Relaxed structures from a DFT study of the ligand transfer O* + CF4 → O-CF3* + F*, which hands F to a top Zn atom (originally bonded to 3 O) on bare wurtzite ZnO(10-10)

They can include metastable forms and reference structures, such as a clean host or a free molecule. Learned potentials proposed many of the starting structures, and made any amorphous part.

A slab (CF4O64Zn64), relaxed in r2SCAN+rVV10 with the first 64 atoms held:
133
Lattice="12.232 0 0 -5.4269 10.9622 0 0 0 27.5" pbc="T T F"
O 2.527 0.332 6
O 8.643 0.332 6
O 4.228 3.072 6
O 10.344 3.072 6
O -0.187 5.813 6
O 5.929 5.813 6
O 1.514 8.554 6
O 7.63 8.554 6
Zn 0.992 1.289 6.344
Zn 7.108 1.289 6.344
Zn 2.693 4.03 6.344
Zn 8.809 4.03 6.344
Zn -1.722 6.77 6.344
Zn 4.394 6.77 6.344
Zn -0.02 9.511 6.344
Zn 6.096 9.511 6.344
Zn 3.892 1.382 6.815
Zn 10.008 1.382 6.815
Zn -0.522 4.123 6.815
Zn 5.593 4.123 6.815
Zn 1.179 6.863 6.815
Zn 7.295 6.863 6.815
Zn -3.236 9.604 6.815
Zn 2.88 9.604 6.815
O 5.562 0.35 6.964
O 11.678 0.35 6.964
O 1.147 3.091 6.964
O 7.263 3.091 6.964
O 2.848 5.832 6.964
O 8.964 5.832 6.964
O -1.566 8.572 6.964
O 4.55 8.572 6.964
O 3.349 1.715 8.765
O 9.465 1.715 8.765
O -1.066 4.455 8.765
O 5.05 4.455 8.765
O 0.635 7.196 8.765
O 6.751 7.196 8.765
O -3.779 9.936 8.765
O 2.336 9.936 8.765
Zn 6.102 0.01 8.878
Zn 12.218 0.01 8.878
Zn 1.687 2.75 8.878
Zn 7.803 2.75 8.878
Zn 3.389 5.491 8.878
Zn 9.505 5.491 8.878
Zn -1.026 8.231 8.878
Zn 5.09 8.231 8.878
Zn 3.021 0.02 9.675
Zn 9.136 0.02 9.675
Zn 4.722 2.76 9.675
Zn 10.838 2.76 9.675
Zn 0.307 5.501 9.675
Zn 6.423 5.501 9.675
Zn 2.008 8.242 9.675
Zn 8.124 8.242 9.675
O 0.285 1.722 9.758
O 6.401 1.722 9.758
O 1.986 4.463 9.758
O 8.102 4.463 9.758
O -2.428 7.203 9.758
O 3.688 7.203 9.758
O -0.727 9.944 9.758
O 5.389 9.944 9.758
O 2.492 0.351 11.557
O 8.606 0.351 11.558
Zn 0.814 1.391 11.642
Zn 6.929 1.393 11.643
O 4.192 3.092 11.559
O 10.307 3.091 11.557
Zn 2.514 4.132 11.643
Zn 8.63 4.133 11.642
O -0.222 5.829 11.558
O 5.896 5.833 11.559
Zn -1.899 6.872 11.642
Zn 4.217 6.872 11.641
O 1.478 8.572 11.558
O 7.594 8.572 11.556
Zn -0.198 9.615 11.642
Zn 5.919 9.614 11.641
Zn 3.892 1.379 12.438
Zn 10.008 1.38 12.438
Zn -0.523 4.117 12.44
Zn 5.594 4.121 12.439
Zn 1.179 6.859 12.438
Zn 7.299 6.863 12.443
Zn -3.234 9.597 12.436
Zn 2.88 9.6 12.436
O 5.556 0.347 12.554
O 11.671 0.347 12.554
O 1.141 3.085 12.556
O 7.257 3.088 12.555
O 2.844 5.827 12.554
O 8.96 5.826 12.553
O -1.569 8.566 12.552
O 4.544 8.569 12.552
O 0.637 7.196 14.35
O -3.773 9.936 14.34
O 2.339 9.935 14.35
O 3.354 1.716 14.352
O 9.469 1.716 14.351
O -1.065 4.451 14.352
O 5.053 4.457 14.352
O 6.759 7.201 14.351
Zn 6.097 0.009 14.502
Zn 12.218 0.005 14.498
Zn 1.683 2.748 14.506
Zn 7.801 2.753 14.503
Zn 3.383 5.489 14.503
Zn 9.499 5.492 14.502
Zn -1.034 8.231 14.501
Zn 5.087 8.228 14.494
Zn -1.213 2.648 14.971
Zn 4.903 2.653 14.967
Zn 0.48 5.393 14.967
Zn 6.599 5.4 14.97
Zn -3.933 8.142 15
Zn 2.185 8.132 14.966
Zn -2.231 10.874 14.965
Zn 3.887 10.874 14.963
O 0.321 1.692 15.327
O 6.438 1.698 15.322
O 2.016 4.44 15.321
O 8.133 4.443 15.324
O -2.392 7.177 15.323
O 3.722 7.18 15.321
O -0.695 9.921 15.321
O 5.421 9.919 15.32
F -4.532 9.164 17.225
F 6.032 7.8 17.468
C 6.707 8.777 18.048
F 5.924 9.798 18.296
F 7.246 8.337 19.171

A slab (CF4O64Zn64), relaxed in r2SCAN+rVV10 with the first 64 atoms held:
133
Lattice="12.232 0 0 -5.4269 10.9622 0 0 0 27.5" pbc="T T F"
O 2.527 0.332 6
O 8.643 0.332 6
O 4.228 3.072 6
O 10.344 3.072 6
O -0.187 5.813 6
O 5.929 5.813 6
O 1.514 8.554 6
O 7.63 8.554 6
Zn 0.992 1.289 6.344
Zn 7.108 1.289 6.344
Zn 2.693 4.03 6.344
Zn 8.809 4.03 6.344
Zn -1.722 6.77 6.344
Zn 4.394 6.77 6.344
Zn -0.02 9.511 6.344
Zn 6.096 9.511 6.344
Zn 3.892 1.382 6.815
Zn 10.008 1.382 6.815
Zn -0.522 4.123 6.815
Zn 5.593 4.123 6.815
Zn 1.179 6.863 6.815
Zn 7.295 6.863 6.815
Zn -3.236 9.604 6.815
Zn 2.88 9.604 6.815
O 5.562 0.35 6.964
O 11.678 0.35 6.964
O 1.147 3.091 6.964
O 7.263 3.091 6.964
O 2.848 5.832 6.964
O 8.964 5.832 6.964
O -1.566 8.572 6.964
O 4.55 8.572 6.964
O 3.349 1.715 8.765
O 9.465 1.715 8.765
O -1.066 4.455 8.765
O 5.05 4.455 8.765
O 0.635 7.196 8.765
O 6.751 7.196 8.765
O -3.779 9.936 8.765
O 2.336 9.936 8.765
Zn 6.102 0.01 8.878
Zn 12.218 0.01 8.878
Zn 1.687 2.75 8.878
Zn 7.803 2.75 8.878
Zn 3.389 5.491 8.878
Zn 9.505 5.491 8.878
Zn -1.026 8.231 8.878
Zn 5.09 8.231 8.878
Zn 3.021 0.02 9.675
Zn 9.136 0.02 9.675
Zn 4.722 2.76 9.675
Zn 10.838 2.76 9.675
Zn 0.307 5.501 9.675
Zn 6.423 5.501 9.675
Zn 2.008 8.242 9.675
Zn 8.124 8.242 9.675
O 0.285 1.722 9.758
O 6.401 1.722 9.758
O 1.986 4.463 9.758
O 8.102 4.463 9.758
O -2.428 7.203 9.758
O 3.688 7.203 9.758
O -0.727 9.944 9.758
O 5.389 9.944 9.758
O 2.492 0.353 11.556
O 8.606 0.351 11.557
Zn 0.814 1.393 11.642
Zn 6.928 1.392 11.642
O 4.194 3.092 11.56
O 10.308 3.091 11.558
Zn 2.515 4.133 11.642
Zn 8.631 4.132 11.642
O -0.222 5.831 11.558
O 5.893 5.831 11.557
Zn -1.899 6.873 11.642
Zn 4.217 6.873 11.642
O 1.479 8.572 11.558
O 7.595 8.572 11.557
Zn -0.199 9.614 11.642
Zn 5.919 9.614 11.642
Zn 3.893 1.38 12.439
Zn 10.01 1.378 12.437
Zn -0.522 4.119 12.438
Zn 5.595 4.121 12.442
Zn 1.18 6.859 12.439
Zn 7.296 6.859 12.438
Zn -3.234 9.601 12.434
Zn 2.882 9.6 12.437
O 5.556 0.346 12.555
O 11.673 0.347 12.554
O 1.142 3.087 12.555
O 7.258 3.086 12.554
O 2.844 5.827 12.556
O 8.96 5.827 12.552
O -1.571 8.568 12.554
O 4.545 8.568 12.554
O 9.47 1.71 14.35
O 6.755 7.191 14.346
O -3.772 9.946 14.341
O 3.354 1.715 14.353
O -1.062 4.457 14.35
O 5.059 4.458 14.357
O 0.638 7.196 14.351
O 2.342 9.936 14.35
Zn 6.1 0.008 14.502
Zn 12.217 0.012 14.503
Zn 1.685 2.748 14.505
Zn 7.801 2.745 14.5
Zn 3.388 5.491 14.504
Zn 9.499 5.495 14.501
Zn -1.035 8.227 14.504
Zn 5.089 8.227 14.5
Zn -1.219 2.655 14.967
Zn 4.902 2.654 14.968
Zn 0.487 5.392 14.966
Zn 6.61 5.392 14.977
Zn -3.941 8.147 14.97
Zn 2.186 8.134 14.967
Zn -2.223 10.871 14.967
Zn 3.893 10.869 14.966
O 0.317 1.702 15.325
O 6.435 1.697 15.322
O 2.023 4.439 15.322
O 8.144 4.431 15.321
O -2.402 7.182 15.323
O 3.722 7.182 15.324
O -0.69 9.916 15.325
O 5.429 9.916 15.322
F 7.769 8.635 17.345
F 7.623 6.492 17.633
C 8.006 7.624 18.202
F -2.945 7.583 18.481
F 7.306 7.833 19.299

A slab (CF4O64Zn64), relaxed in r2SCAN+rVV10 with the first 64 atoms held:
133
Lattice="12.232 0 0 -5.4269 10.9622 0 0 0 27.5" pbc="T T F"
O 2.527 0.332 6
O 8.643 0.332 6
O 4.228 3.072 6
O 10.344 3.072 6
O -0.187 5.813 6
O 5.929 5.813 6
O 1.514 8.554 6
O 7.63 8.554 6
Zn 0.992 1.289 6.344
Zn 7.108 1.289 6.344
Zn 2.693 4.03 6.344
Zn 8.809 4.03 6.344
Zn -1.722 6.77 6.344
Zn 4.394 6.77 6.344
Zn -0.02 9.511 6.344
Zn 6.096 9.511 6.344
Zn 3.892 1.382 6.815
Zn 10.008 1.382 6.815
Zn -0.522 4.123 6.815
Zn 5.593 4.123 6.815
Zn 1.179 6.863 6.815
Zn 7.295 6.863 6.815
Zn -3.236 9.604 6.815
Zn 2.88 9.604 6.815
O 5.562 0.35 6.964
O 11.678 0.35 6.964
O 1.147 3.091 6.964
O 7.263 3.091 6.964
O 2.848 5.832 6.964
O 8.964 5.832 6.964
O -1.566 8.572 6.964
O 4.55 8.572 6.964
O 3.349 1.715 8.765
O 9.465 1.715 8.765
O -1.066 4.455 8.765
O 5.05 4.455 8.765
O 0.635 7.196 8.765
O 6.751 7.196 8.765
O -3.779 9.936 8.765
O 2.336 9.936 8.765
Zn 6.102 0.01 8.878
Zn 12.218 0.01 8.878
Zn 1.687 2.75 8.878
Zn 7.803 2.75 8.878
Zn 3.389 5.491 8.878
Zn 9.505 5.491 8.878
Zn -1.026 8.231 8.878
Zn 5.09 8.231 8.878
Zn 3.021 0.02 9.675
Zn 9.136 0.02 9.675
Zn 4.722 2.76 9.675
Zn 10.838 2.76 9.675
Zn 0.307 5.501 9.675
Zn 6.423 5.501 9.675
Zn 2.008 8.242 9.675
Zn 8.124 8.242 9.675
O 0.285 1.722 9.758
O 6.401 1.722 9.758
O 1.986 4.463 9.758
O 8.102 4.463 9.758
O -2.428 7.203 9.758
O 3.688 7.203 9.758
O -0.727 9.944 9.758
O 5.389 9.944 9.758
O 2.491 0.352 11.556
O 8.606 0.351 11.558
Zn 0.813 1.392 11.642
Zn 6.93 1.394 11.642
O 4.192 3.091 11.559
O 10.307 3.092 11.558
Zn 2.515 4.132 11.642
Zn 8.63 4.134 11.643
O -0.222 5.83 11.558
O 5.894 5.83 11.559
Zn -1.9 6.871 11.641
Zn 4.217 6.873 11.642
O 1.48 8.572 11.558
O 7.592 8.57 11.555
Zn -0.198 9.615 11.642
Zn 5.918 9.614 11.642
Zn 3.893 1.378 12.44
Zn 10.008 1.379 12.438
Zn -0.522 4.119 12.439
Zn 5.593 4.118 12.44
Zn 1.18 6.859 12.438
Zn 7.295 6.86 12.44
Zn -3.234 9.598 12.43
Zn 2.882 9.6 12.438
O 5.557 0.348 12.552
O 11.671 0.347 12.553
O 1.142 3.087 12.555
O 7.258 3.087 12.556
O 2.844 5.827 12.554
O 8.96 5.828 12.557
O -1.57 8.566 12.55
O 4.545 8.568 12.555
O -3.78 9.932 14.332
O 3.352 1.715 14.353
O 9.469 1.715 14.351
O -1.063 4.455 14.353
O 5.053 4.453 14.354
O 0.638 7.195 14.351
O 6.756 7.194 14.353
O 2.342 9.938 14.35
Zn 6.099 0.011 14.5
Zn 12.217 0.008 14.501
Zn 1.685 2.751 14.503
Zn 7.801 2.75 14.505
Zn 3.385 5.49 14.503
Zn 9.501 5.495 14.506
Zn -1.031 8.232 14.498
Zn 5.087 8.23 14.503
Zn 4.899 2.649 14.974
Zn -1.214 2.651 14.968
Zn 0.485 5.393 14.97
Zn 6.601 5.391 14.969
Zn -3.93 8.137 14.97
Zn 2.185 8.135 14.966
Zn -2.241 10.874 14.97
Zn 3.891 10.873 14.968
O 0.321 1.697 15.322
O 6.437 1.698 15.326
O 2.02 4.44 15.324
O 8.138 4.44 15.324
O -2.394 7.184 15.329
O 3.72 7.181 15.321
O -0.693 9.922 15.311
O 5.426 9.919 15.324
F -3.022 10.242 17.327
F 4.176 0.281 18.07
F -1.401 9.086 18.192
C -2.059 10.219 18.269
F -2.636 10.327 19.451

A slab (CF4O64Zn64), relaxed in r2SCAN+rVV10 with the first 64 atoms held:
133
Lattice="12.232 0 0 -5.4269 10.9622 0 0 0 27.5" pbc="T T F"
O 2.527 0.332 6
O 8.643 0.332 6
O 4.228 3.072 6
O 10.344 3.072 6
O -0.187 5.813 6
O 5.929 5.813 6
O 1.514 8.554 6
O 7.63 8.554 6
Zn 0.992 1.289 6.344
Zn 7.108 1.289 6.344
Zn 2.693 4.03 6.344
Zn 8.809 4.03 6.344
Zn -1.722 6.77 6.344
Zn 4.394 6.77 6.344
Zn -0.02 9.511 6.344
Zn 6.096 9.511 6.344
Zn 3.892 1.382 6.815
Zn 10.008 1.382 6.815
Zn -0.522 4.123 6.815
Zn 5.593 4.123 6.815
Zn 1.179 6.863 6.815
Zn 7.295 6.863 6.815
Zn -3.236 9.604 6.815
Zn 2.88 9.604 6.815
O 5.562 0.35 6.964
O 11.678 0.35 6.964
O 1.147 3.091 6.964
O 7.263 3.091 6.964
O 2.848 5.832 6.964
O 8.964 5.832 6.964
O -1.566 8.572 6.964
O 4.55 8.572 6.964
O 3.349 1.715 8.765
O 9.465 1.715 8.765
O -1.066 4.455 8.765
O 5.05 4.455 8.765
O 0.635 7.196 8.765
O 6.751 7.196 8.765
O -3.779 9.936 8.765
O 2.336 9.936 8.765
Zn 6.102 0.01 8.878
Zn 12.218 0.01 8.878
Zn 1.687 2.75 8.878
Zn 7.803 2.75 8.878
Zn 3.389 5.491 8.878
Zn 9.505 5.491 8.878
Zn -1.026 8.231 8.878
Zn 5.09 8.231 8.878
Zn 3.021 0.02 9.675
Zn 9.136 0.02 9.675
Zn 4.722 2.76 9.675
Zn 10.838 2.76 9.675
Zn 0.307 5.501 9.675
Zn 6.423 5.501 9.675
Zn 2.008 8.242 9.675
Zn 8.124 8.242 9.675
O 0.285 1.722 9.758
O 6.401 1.722 9.758
O 1.986 4.463 9.758
O 8.102 4.463 9.758
O -2.428 7.203 9.758
O 3.688 7.203 9.758
O -0.727 9.944 9.758
O 5.389 9.944 9.758
O 2.51 0.365 11.535
O 7.575 8.561 11.535
O 8.585 0.349 11.555
Zn 0.828 1.38 11.636
O 4.206 3.048 11.594
O 10.295 3.116 11.552
Zn 2.538 4.106 11.637
Zn 8.614 4.148 11.636
O -0.207 5.816 11.559
O 5.924 5.837 11.597
Zn -1.877 6.842 11.606
Zn 4.228 6.862 11.636
O 1.486 8.558 11.57
Zn -0.174 9.632 11.627
Zn 5.918 9.626 11.64
Zn 6.909 1.405 11.652
Zn 9.97 1.404 12.43
Zn -0.487 4.09 12.424
Zn -3.219 9.589 12.372
O 11.633 0.381 12.507
Zn 5.586 4.115 12.467
O 2.855 5.811 12.545
Zn 1.194 6.838 12.45
Zn 7.28 6.922 12.524
O -1.558 8.535 12.508
O 4.551 8.56 12.55
Zn 2.881 9.603 12.453
O 5.556 0.345 12.564
Zn 3.857 1.341 12.553
O 1.167 3.068 12.561
O 7.266 3.099 12.57
O 8.948 5.869 12.552
O -3.792 9.956 14.155
O -1.09 4.469 14.3
Zn 0.011 0.051 14.422
O 9.444 1.713 14.355
O 5.049 4.444 14.392
Zn 9.444 5.405 14.379
O 0.603 7.188 14.362
Zn -0.956 8.368 14.357
O 2.338 9.947 14.369
Zn 6.075 0.04 14.526
O 3.314 1.618 14.473
Zn 1.695 2.731 14.526
Zn 7.779 2.759 14.528
Zn 3.364 5.473 14.499
O 6.845 7.235 14.487
Zn 5.085 8.211 14.482
Zn 4.834 2.625 15.017
Zn -1.245 2.67 14.958
Zn 0.434 5.389 15.046
Zn 6.563 5.413 15.034
Zn 2.164 8.138 14.969
Zn 3.922 10.858 14.963
O 0.282 1.716 15.306
O 6.416 1.728 15.342
O 1.991 4.443 15.318
O 8.129 4.469 15.341
O 3.709 7.177 15.288
O 5.479 9.908 15.264
O -0.727 9.956 15.294
Zn -2.428 10.779 15.318
O -2.362 7.186 15.439
Zn 7.998 8.495 15.355
C -2.019 6.947 16.695
F -3.488 9.638 16.686
F -1.198 5.814 16.781
F -1.313 7.918 17.262
F -3.077 6.679 17.472

A slab (CF4O64Zn64), relaxed in r2SCAN+rVV10 with the first 64 atoms held:
133
Lattice="12.232 0 0 -5.4269 10.9622 0 0 0 27.5" pbc="T T F"
O 2.527 0.332 6
O 8.643 0.332 6
O 4.228 3.072 6
O 10.344 3.072 6
O -0.187 5.813 6
O 5.929 5.813 6
O 1.514 8.554 6
O 7.63 8.554 6
Zn 0.992 1.289 6.344
Zn 7.108 1.289 6.344
Zn 2.693 4.03 6.344
Zn 8.809 4.03 6.344
Zn -1.722 6.77 6.344
Zn 4.394 6.77 6.344
Zn -0.02 9.511 6.344
Zn 6.096 9.511 6.344
Zn 3.892 1.382 6.815
Zn 10.008 1.382 6.815
Zn -0.522 4.123 6.815
Zn 5.593 4.123 6.815
Zn 1.179 6.863 6.815
Zn 7.295 6.863 6.815
Zn -3.236 9.604 6.815
Zn 2.88 9.604 6.815
O 5.562 0.35 6.964
O 11.678 0.35 6.964
O 1.147 3.091 6.964
O 7.263 3.091 6.964
O 2.848 5.832 6.964
O 8.964 5.832 6.964
O -1.566 8.572 6.964
O 4.55 8.572 6.964
O 3.349 1.715 8.765
O 9.465 1.715 8.765
O -1.066 4.455 8.765
O 5.05 4.455 8.765
O 0.635 7.196 8.765
O 6.751 7.196 8.765
O -3.779 9.936 8.765
O 2.336 9.936 8.765
Zn 6.102 0.01 8.878
Zn 12.218 0.01 8.878
Zn 1.687 2.75 8.878
Zn 7.803 2.75 8.878
Zn 3.389 5.491 8.878
Zn 9.505 5.491 8.878
Zn -1.026 8.231 8.878
Zn 5.09 8.231 8.878
Zn 3.021 0.02 9.675
Zn 9.136 0.02 9.675
Zn 4.722 2.76 9.675
Zn 10.838 2.76 9.675
Zn 0.307 5.501 9.675
Zn 6.423 5.501 9.675
Zn 2.008 8.242 9.675
Zn 8.124 8.242 9.675
O 0.285 1.722 9.758
O 6.401 1.722 9.758
O 1.986 4.463 9.758
O 8.102 4.463 9.758
O -2.428 7.203 9.758
O 3.688 7.203 9.758
O -0.727 9.944 9.758
O 5.389 9.944 9.758
O 2.513 0.365 11.536
O 7.573 8.56 11.536
O 8.582 0.351 11.552
Zn 0.838 1.388 11.628
O 4.209 3.045 11.597
O 10.296 3.12 11.554
Zn 2.541 4.104 11.639
Zn 8.614 4.15 11.639
O -0.205 5.816 11.557
O 5.925 5.834 11.598
Zn -1.876 6.841 11.606
Zn 4.226 6.854 11.631
O 1.486 8.558 11.572
Zn -0.176 9.631 11.63
Zn 5.919 9.623 11.635
Zn 6.904 1.406 11.652
Zn 9.959 1.411 12.427
Zn -0.486 4.094 12.431
Zn -3.218 9.585 12.373
O 11.626 0.39 12.483
Zn 5.59 4.112 12.474
O 2.856 5.809 12.549
O 8.948 5.87 12.55
Zn 1.192 6.837 12.456
Zn 7.283 6.921 12.528
O -1.559 8.535 12.506
O 4.542 8.561 12.535
Zn 2.871 9.611 12.455
O 5.562 0.339 12.574
Zn 3.86 1.336 12.562
O 1.168 3.069 12.565
O 7.272 3.093 12.575
O -3.793 9.983 14.146
O -1.097 4.483 14.299
Zn 0.031 0.117 14.366
O 9.462 1.67 14.37
O 5.048 4.445 14.397
Zn 9.439 5.436 14.388
O 0.598 7.195 14.358
Zn 5.053 8.168 14.44
Zn -0.981 8.362 14.365
O 2.385 9.954 14.389
Zn 6.101 0.033 14.536
O 3.31 1.617 14.478
Zn 1.696 2.74 14.535
Zn 7.796 2.731 14.53
Zn 3.357 5.47 14.507
O 6.828 7.221 14.486
Zn 4.835 2.621 15.014
Zn -1.264 2.697 14.965
Zn 6.578 5.394 15.038
Zn 2.143 8.144 14.975
Zn 4.012 10.806 14.97
Zn 0.416 5.404 15.073
O 5.59 9.845 15.236
O 0.266 1.741 15.313
O 6.416 1.727 15.345
O 8.143 4.446 15.331
O 1.978 4.453 15.325
O 3.688 7.18 15.299
O -0.713 9.954 15.293
Zn -2.419 10.761 15.317
O -2.329 7.172 15.43
Zn 7.766 8.634 15.38
C -2.007 6.95 16.684
F -3.543 9.658 16.683
F -1.121 5.848 16.794
F -1.357 7.948 17.273
F -3.059 6.62 17.443

A slab (CF4O64Zn64), relaxed in r2SCAN+rVV10 with the first 64 atoms held:
133
Lattice="12.232 0 0 -5.4269 10.9622 0 0 0 27.5" pbc="T T F"
O 2.527 0.332 6
O 8.643 0.332 6
O 4.228 3.072 6
O 10.344 3.072 6
O -0.187 5.813 6
O 5.929 5.813 6
O 1.514 8.554 6
O 7.63 8.554 6
Zn 0.992 1.289 6.344
Zn 7.108 1.289 6.344
Zn 2.693 4.03 6.344
Zn 8.809 4.03 6.344
Zn -1.722 6.77 6.344
Zn 4.394 6.77 6.344
Zn -0.02 9.511 6.344
Zn 6.096 9.511 6.344
Zn 3.892 1.382 6.815
Zn 10.008 1.382 6.815
Zn -0.522 4.123 6.815
Zn 5.593 4.123 6.815
Zn 1.179 6.863 6.815
Zn 7.295 6.863 6.815
Zn -3.236 9.604 6.815
Zn 2.88 9.604 6.815
O 5.562 0.35 6.964
O 11.678 0.35 6.964
O 1.147 3.091 6.964
O 7.263 3.091 6.964
O 2.848 5.832 6.964
O 8.964 5.832 6.964
O -1.566 8.572 6.964
O 4.55 8.572 6.964
O 3.349 1.715 8.765
O 9.465 1.715 8.765
O -1.066 4.455 8.765
O 5.05 4.455 8.765
O 0.635 7.196 8.765
O 6.751 7.196 8.765
O -3.779 9.936 8.765
O 2.336 9.936 8.765
Zn 6.102 0.01 8.878
Zn 12.218 0.01 8.878
Zn 1.687 2.75 8.878
Zn 7.803 2.75 8.878
Zn 3.389 5.491 8.878
Zn 9.505 5.491 8.878
Zn -1.026 8.231 8.878
Zn 5.09 8.231 8.878
Zn 3.021 0.02 9.675
Zn 9.136 0.02 9.675
Zn 4.722 2.76 9.675
Zn 10.838 2.76 9.675
Zn 0.307 5.501 9.675
Zn 6.423 5.501 9.675
Zn 2.008 8.242 9.675
Zn 8.124 8.242 9.675
O 0.285 1.722 9.758
O 6.401 1.722 9.758
O 1.986 4.463 9.758
O 8.102 4.463 9.758
O -2.428 7.203 9.758
O 3.688 7.203 9.758
O -0.727 9.944 9.758
O 5.389 9.944 9.758
O 2.51 0.365 11.535
O 7.575 8.561 11.534
O 8.585 0.35 11.555
Zn 0.828 1.381 11.636
O 4.206 3.049 11.594
O 10.295 3.116 11.552
Zn 2.539 4.107 11.637
Zn 8.613 4.147 11.635
O -0.207 5.816 11.559
O 5.923 5.837 11.596
Zn -1.877 6.843 11.606
Zn 4.227 6.863 11.636
O 1.485 8.559 11.57
Zn -0.176 9.632 11.628
Zn 5.918 9.626 11.641
Zn 6.908 1.405 11.652
Zn 9.97 1.404 12.43
Zn -0.487 4.089 12.423
Zn 1.192 6.839 12.45
Zn -3.22 9.59 12.372
O 11.633 0.381 12.508
Zn 5.587 4.115 12.467
O 2.854 5.812 12.546
O 8.948 5.868 12.549
Zn 7.279 6.922 12.523
O -1.558 8.534 12.51
O 4.55 8.561 12.549
Zn 2.88 9.604 12.453
O 5.555 0.344 12.565
Zn 3.857 1.341 12.553
O 1.168 3.069 12.562
O 7.266 3.098 12.569
O -3.792 9.956 14.155
O -1.087 4.47 14.302
Zn 0.011 0.049 14.424
O 9.444 1.715 14.355
O 5.054 4.446 14.392
Zn 9.446 5.404 14.375
O 0.602 7.185 14.365
Zn -0.96 8.363 14.361
O 2.336 9.947 14.368
Zn 6.072 0.039 14.528
O 3.316 1.616 14.474
Zn 1.697 2.727 14.526
Zn 7.777 2.758 14.529
Zn 3.369 5.476 14.499
O 6.843 7.237 14.485
Zn 5.084 8.214 14.483
Zn 4.833 2.629 15.016
Zn -1.245 2.669 14.962
Zn 0.444 5.381 15.033
Zn 6.568 5.416 15.035
Zn 2.163 8.139 14.97
Zn 3.918 10.86 14.962
O 0.283 1.716 15.307
O 6.414 1.727 15.341
O 1.999 4.439 15.318
O 8.132 4.467 15.34
O 3.708 7.18 15.289
O 5.475 9.911 15.264
O -0.728 9.951 15.297
Zn -2.427 10.779 15.319
O -2.378 7.19 15.434
Zn 8.004 8.493 15.353
C -2.059 6.945 16.698
F -3.49 9.645 16.686
F -1.283 5.792 16.798
F -1.333 7.9 17.27
F -3.141 6.721 17.458

A slab (CF4O64Zn64), relaxed in r2SCAN+rVV10 with the first 64 atoms held:
133
Lattice="12.232 0 0 -5.4269 10.9622 0 0 0 27.5" pbc="T T F"
O 2.527 0.332 6
O 8.643 0.332 6
O 4.228 3.072 6
O 10.344 3.072 6
O -0.187 5.813 6
O 5.929 5.813 6
O 1.514 8.554 6
O 7.63 8.554 6
Zn 0.992 1.289 6.344
Zn 7.108 1.289 6.344
Zn 2.693 4.03 6.344
Zn 8.809 4.03 6.344
Zn -1.722 6.77 6.344
Zn 4.394 6.77 6.344
Zn -0.02 9.511 6.344
Zn 6.096 9.511 6.344
Zn 3.892 1.382 6.815
Zn 10.008 1.382 6.815
Zn -0.522 4.123 6.815
Zn 5.593 4.123 6.815
Zn 1.179 6.863 6.815
Zn 7.295 6.863 6.815
Zn -3.236 9.604 6.815
Zn 2.88 9.604 6.815
O 5.562 0.35 6.964
O 11.678 0.35 6.964
O 1.147 3.091 6.964
O 7.263 3.091 6.964
O 2.848 5.832 6.964
O 8.964 5.832 6.964
O -1.566 8.572 6.964
O 4.55 8.572 6.964
O 3.349 1.715 8.765
O 9.465 1.715 8.765
O -1.066 4.455 8.765
O 5.05 4.455 8.765
O 0.635 7.196 8.765
O 6.751 7.196 8.765
O -3.779 9.936 8.765
O 2.336 9.936 8.765
Zn 6.102 0.01 8.878
Zn 12.218 0.01 8.878
Zn 1.687 2.75 8.878
Zn 7.803 2.75 8.878
Zn 3.389 5.491 8.878
Zn 9.505 5.491 8.878
Zn -1.026 8.231 8.878
Zn 5.09 8.231 8.878
Zn 3.021 0.02 9.675
Zn 9.136 0.02 9.675
Zn 4.722 2.76 9.675
Zn 10.838 2.76 9.675
Zn 0.307 5.501 9.675
Zn 6.423 5.501 9.675
Zn 2.008 8.242 9.675
Zn 8.124 8.242 9.675
O 0.285 1.722 9.758
O 6.401 1.722 9.758
O 1.986 4.463 9.758
O 8.102 4.463 9.758
O -2.428 7.203 9.758
O 3.688 7.203 9.758
O -0.727 9.944 9.758
O 5.389 9.944 9.758
O 2.509 0.365 11.535
O 7.574 8.561 11.534
O 8.585 0.349 11.555
Zn 0.828 1.381 11.636
O 4.206 3.048 11.594
O 10.295 3.116 11.552
Zn 2.538 4.106 11.637
Zn 8.614 4.148 11.636
O -0.207 5.816 11.558
O 5.923 5.837 11.597
Zn -1.877 6.842 11.606
Zn 4.227 6.862 11.636
O 1.486 8.559 11.57
Zn -0.175 9.632 11.628
Zn 5.918 9.626 11.64
Zn 6.909 1.405 11.652
Zn 9.97 1.404 12.429
Zn -0.487 4.09 12.424
Zn -3.22 9.59 12.372
O 11.633 0.381 12.507
Zn 5.586 4.115 12.467
O 2.855 5.811 12.546
Zn 1.193 6.838 12.45
Zn 7.28 6.922 12.524
O -1.558 8.534 12.508
O 4.55 8.56 12.55
Zn 2.88 9.604 12.453
O 5.556 0.345 12.565
Zn 3.857 1.341 12.553
O 1.167 3.069 12.561
O 7.266 3.099 12.57
O 8.948 5.869 12.551
O -3.792 9.956 14.155
O -1.09 4.47 14.3
Zn 0.011 0.052 14.42
O 9.444 1.712 14.355
O 5.049 4.444 14.392
Zn 9.444 5.406 14.378
O 0.602 7.188 14.362
Zn -0.958 8.366 14.358
O 2.339 9.947 14.369
Zn 6.075 0.04 14.527
O 3.314 1.617 14.473
Zn 1.695 2.73 14.526
Zn 7.779 2.758 14.529
Zn 3.364 5.473 14.499
O 6.844 7.234 14.487
Zn 5.083 8.21 14.482
Zn 4.834 2.626 15.016
Zn -1.246 2.671 14.959
Zn 0.434 5.388 15.044
Zn 6.564 5.412 15.034
Zn 2.162 8.138 14.969
Zn 3.924 10.857 14.964
O 0.281 1.717 15.306
O 6.415 1.728 15.342
O 1.991 4.442 15.318
O 8.13 4.468 15.341
O 3.707 7.178 15.289
O 5.482 9.906 15.263
O -0.727 9.955 15.294
Zn -2.427 10.779 15.318
O -2.364 7.186 15.438
Zn 7.993 8.497 15.357
C -2.024 6.947 16.695
F -3.49 9.639 16.686
F -1.209 5.811 16.783
F -1.314 7.916 17.262
F -3.084 6.685 17.471
